Relaxed surfaces of Mg2InN (P63/mmc)

Miller indices refer to the conventional cell with roughly a = 3.3 Å, c = 15.1 Å. A slab's termination, or an adsorbate's site, needn't be the most stable one. Unless it was free, the lattice is the bulk crystal's, which may come from another functional.

A (0001) slab (2 In, 4 Mg and 2 N atoms), relaxed in RPBE with the first 3 atoms held:
8
Lattice="3.2768 0 0 -1.6384 2.8378 0 0 0 27.0132" pbc="T T F"
In 1.638 0.946 12.091
Mg 0 1.892 14.923
N 0 0 15.967
Mg 1.638 0.946 7.257
N 0 0 8.179
Mg 0 1.892 9.354
Mg 1.638 0.946 17.005
In 0 1.892 19.924

A (0001) slab with H added as an adsorbate (1 H, 6 In, 12 Mg and 6 N atoms), relaxed in RPBE with the first 15 atoms held:
25
Lattice="0 5.6755 0 -4.9152 2.8378 0 0 0 27.0132" pbc="T T F"
In -3.277 1.892 5.839
In 0 1.892 5.839
In -1.638 4.73 5.839
Mg -1.638 0.946 8.758
Mg -3.277 3.784 8.758
Mg 0 3.784 8.758
N 0 0 9.796
N -1.638 2.838 9.796
N -3.277 5.676 9.796
Mg -3.277 1.892 10.841
Mg 0 1.892 10.841
Mg -1.638 4.73 10.841
In -1.638 0.946 13.673
In -3.277 3.784 13.673
In 0 3.784 13.673
Mg 0 1.892 16.251
Mg -3.277 1.892 16.392
Mg -1.638 4.73 16.392
N -1.689 2.867 17.495
N 0 5.617 17.495
N -3.226 5.705 17.495
Mg -1.525 1.011 18.43
Mg 0 3.653 18.43
Mg -3.39 3.849 18.43
H 0 1.892 19.758

A (0001) slab with H added as an adsorbate (1 H, 6 In, 12 Mg and 6 N atoms), relaxed in RPBE with the first 15 atoms held:
25
Lattice="0 5.6755 0 -4.9152 2.8378 0 0 0 27.0132" pbc="T T F"
In -3.277 1.892 5.839
In 0 1.892 5.839
In -1.638 4.73 5.839
Mg -1.638 0.946 8.758
Mg -3.277 3.784 8.758
Mg 0 3.784 8.758
N 0 0 9.796
N -1.638 2.838 9.796
N -3.277 5.676 9.796
Mg -3.277 1.892 10.841
Mg 0 1.892 10.841
Mg -1.638 4.73 10.841
In -1.638 0.946 13.673
In -3.277 3.784 13.673
In 0 3.784 13.673
Mg -3.229 1.864 16.333
Mg -1.678 4.704 16.33
Mg -4.913 4.777 16.33
N -4.911 2.836 17.202
N -1.635 2.835 17.673
N -3.273 5.674 17.673
Mg -1.512 0.873 18.438
Mg -3.395 3.713 18.433
Mg -4.913 6.759 18.433
H -4.914 2.837 19.862

A (0001) slab (2 In, 4 Mg and 2 N atoms), relaxed in r2SCAN with the first 3 atoms held:
8
Lattice="3.211 0 0 -1.6055 2.7808 0 0 0 26.7733" pbc="T T F"
In 1.605 0.927 11.998
Mg 0 1.854 14.775
N 0 0 15.801
Mg 1.605 0.927 7.281
N 0 0 8.206
Mg 0 1.854 9.343
Mg 1.605 0.927 16.829
In 0 1.854 19.621
